Relaxed surfaces of Mg4SSe3 (R3m)

Miller indices refer to the conventional cell with roughly a = 3.8 Å, c = 37.6 Å. A slab's termination, or an adsorbate's site, needn't be the most stable one. Unless it was free, the lattice is the bulk crystal's, which may come from another functional.

A (10-14) slab (16 Mg, 4 S and 12 Se atoms), relaxed in r2SCAN+rVV10 with the first 12 atoms held:
32
Lattice="3.7999 0 0 0 13.2779 0 0 0 26.7679" pbc="T T F"
Se 1.9 9.236 11.283
Mg 0 4.349 11.831
Mg 0 11.097 11.793
S 1.9 12.849 12.342
Mg 0 1.317 12.893
Se 1.9 3.2 13.396
Se 0 6.588 13.372
Mg 1.9 8.469 13.875
Se 0 10.323 14.389
Mg 1.9 5.437 14.937
Mg 1.9 12.185 14.899
S 0 0.659 15.448
Se 0 4.521 7.061
Mg 1.9 6.312 7.678
Se 0 8.257 8.031
Mg 1.9 3.533 8.614
Mg 1.9 10.001 8.805
S 0 11.787 9.269
Mg 1.9 0.144 9.899
Se 0 2.079 10.079
Se 1.9 5.546 10.323
Mg 0 7.426 10.631
Mg 1.9 2.375 16.051
Se 0 4.271 16.405
Se 1.9 7.737 16.696
Mg 0 9.668 16.917
Se 1.9 11.401 17.608
Mg 0 0.023 17.893
Mg 0 6.267 18.148
S 1.9 1.664 18.507
Mg 0 3.465 18.983
Se 1.9 5.237 19.676

A (11-20) slab (24 Mg, 6 S and 18 Se atoms), relaxed in r2SCAN+rVV10 with the first 16 atoms held:
48
Lattice="6.5817 0 0 2.1939 12.532 0 0 0 23.8198" pbc="T T F"
S 2.194 1.466 10.96
Mg 4.388 2.932 10.96
Se 6.582 4.542 10.96
Mg 4.388 6.144 10.96
Se 2.194 7.748 10.96
Mg 4.388 9.357 10.96
Se 6.582 10.938 10.96
Mg 2.194 12.526 10.96
S 5.485 1.466 12.86
Mg 1.097 2.932 12.86
Se 3.291 4.542 12.86
Mg 1.097 6.144 12.86
Se 5.485 7.748 12.86
Mg 7.679 9.357 12.86
Se 3.291 10.938 12.86
Mg 5.485 12.526 12.86
Se 6.237 4.467 6.886
Se 2.518 7.789 6.859
Se 6.672 10.973 7.039
S 2.116 1.482 7.267
Mg 0.039 0.025 7.441
Mg 4.388 6.143 7.441
Mg 4.542 9.397 7.36
Mg 4.207 2.903 7.468
Mg 1.092 6.152 8.759
Mg 7.803 9.359 8.818
Mg 0.966 2.949 8.944
Mg 5.499 12.5 8.945
Se 5.631 7.766 9.048
S 5.444 1.458 9.091
Se 3.151 4.574 9.099
Se 3.333 10.92 9.058
S 2.153 1.458 14.729
Se 6.441 4.574 14.721
Se 2.34 7.766 14.772
Se 6.624 10.92 14.762
Mg 4.257 2.949 14.875
Mg 2.209 12.5 14.875
Mg 4.513 9.359 15.002
Mg 4.383 6.152 15.061
Mg 3.33 0.025 16.378
Mg 0.916 2.903 16.351
Mg 1.098 6.143 16.379
Mg 7.833 9.397 16.46
S 5.407 1.482 16.553
Se 3.382 10.973 16.781
Se 2.946 4.467 16.934
Se 5.808 7.789 16.96

A (10-14) slab (16 Mg, 4 S and 12 Se atoms), relaxed in r2SCAN+rVV10 with the first 13 atoms held:
32
Lattice="3.7999 0 0 0 13.2779 0 0 0 26.2308" pbc="T T F"
Mg 0 6.524 10.815
Mg 0 13.272 10.777
S 1.9 1.746 11.325
Mg 0 3.492 11.876
Se 1.9 5.375 12.379
Se 0 8.763 12.355
Mg 1.9 10.644 12.859
Se 0 12.498 13.372
Mg 1.9 1.082 13.882
Mg 1.9 7.612 13.921
S 0 2.834 14.431
Mg 1.9 4.58 14.982
Se 1.9 9.85 15.461
Se 0 10.328 7.005
Mg 1.9 11.802 7.68
Mg 1.9 5.541 8.18
S 0 0.591 8.258
Mg 1.9 1.976 8.818
Se 0 4.109 8.92
Se 1.9 7.658 9.276
Mg 0 9.669 9.451
Se 1.9 11.404 10.355
Se 0 6.445 15.402
Mg 0 11.588 15.952
Se 1.9 0.38 16.602
Mg 0 2.328 16.861
Mg 0 8.561 17.285
S 1.9 3.838 17.487
Mg 0 5.692 17.947
Mg 1.9 12.177 18.6
Se 1.9 7.345 18.684
Se 0 10.762 18.82

A (10-17) slab (32 Mg, 8 S and 24 Se atoms), relaxed in r2SCAN+rVV10 with the first 30 atoms held:
64
Lattice="7.5998 0 0 -1.9 14.6974 0 0 0 25.544" pbc="T T F"
Se 0 5.46 10.999
Se 3.8 5.46 10.999
Mg 1.9 7.406 11.093
Mg 5.7 7.406 11.093
Se 0 9.326 11.203
Se 3.8 9.326 11.203
Mg 1.9 11.253 11.309
Mg 5.7 11.253 11.309
S 0 13.082 11.475
S 3.8 13.082 11.475
Mg 0 0.207 11.644
Mg 3.8 0.207 11.644
Se 1.9 2.154 11.738
Se 5.7 2.154 11.738
Mg 1.9 4.666 12.772
Mg 5.7 4.666 12.772
Se 1.9 7.18 13.805
Se 5.7 7.18 13.805
Mg 0 9.125 13.899
Mg 3.8 9.125 13.899
Se 1.9 11.046 14.009
Se 5.7 11.046 14.009
Mg 0 12.973 14.115
Mg 3.8 12.973 14.115
S 0 0.104 14.281
S 3.8 0.104 14.281
Mg 1.9 1.927 14.45
Mg 5.7 1.927 14.45
Se 0 3.873 14.544
Se 3.8 3.873 14.544
Mg 1.901 1.452 7.771
Se 5.699 3.849 8.033
Se 1.901 3.867 8.08
Se 5.7 7.725 8.25
Se 1.899 7.602 8.278
Mg -0.104 5.748 8.377
Mg 3.903 5.748 8.377
Mg 0.023 9.539 8.634
Mg 3.777 9.538 8.637
S 1.901 11.368 8.681
S 5.7 11.385 8.695
Se 3.84 0.307 8.797
Se 7.555 0.325 8.801
Mg 3.807 13.11 8.929
Mg -0.01 13.13 9.013
Mg -0.124 2.987 9.837
Mg 3.924 2.988 9.838
Mg 0.128 6.339 15.711
Mg 3.672 6.338 15.71
Mg 5.706 10.928 16.565
Se 0.041 9.024 16.74
Se 3.761 9.038 16.744
Mg 1.894 10.942 16.655
Mg 1.918 14.692 16.788
Mg 5.681 14.695 16.79
Se -0.002 12.781 16.94
Se 3.801 12.791 16.95
S 1.9 1.699 17.062
S 5.7 1.794 17.064
Mg 0.102 3.559 17.119
Mg 3.698 3.558 17.119
Se 1.9 5.457 17.52
Se 5.698 5.456 17.466
Mg 5.698 7.879 17.763

A (1 0 -1 10) slab (20 Mg, 5 S and 15 Se atoms), relaxed in r2SCAN+rVV10 with the first 10 atoms held:
40
Lattice="3.7999 0 0 0 16.6547 0 0 0 25.415" pbc="T T F"
Se 1.9 10.888 10.826
Se 0 7.753 12.112
Mg 1.9 5.818 12.348
S 0 3.993 12.488
Mg 1.9 2.163 12.632
Mg 0 10.403 12.708
Se 0 0.245 12.853
Mg 1.9 14.988 13.068
Se 0 13.055 13.303
Se 1.9 9.92 14.589
Se 0 3.505 7.161
Mg 1.9 1.75 7.544
S 0 16.425 7.568
Se 0 12.572 7.749
Mg 1.9 14.651 7.822
Mg 0 5.993 7.987
Se 0 8.648 8.169
Mg 1.9 10.7 8.166
Se 1.9 5.597 9.669
Mg 0 3.562 9.867
S 1.9 1.821 10.097
Mg 0 16.652 10.121
Mg 1.9 8.254 10.18
Se 1.9 14.713 10.417
Mg 0 12.812 10.479
S 1.9 6.153 14.938
Mg 0 7.971 14.872
Mg 0 4.349 15.221
Mg 1.9 12.557 15.233
Se 1.9 2.448 15.282
Mg 0 0.612 15.59
Se 1.9 15.226 15.755
Mg 1.9 10.07 17.195
Se 0 12.146 17.25
S 0 8.282 17.445
Mg 0 14.811 17.438
Mg 1.9 6.381 17.474
Mg 1.9 2.439 17.937
Se 0 4.538 17.937
Se 0 0.663 18.277
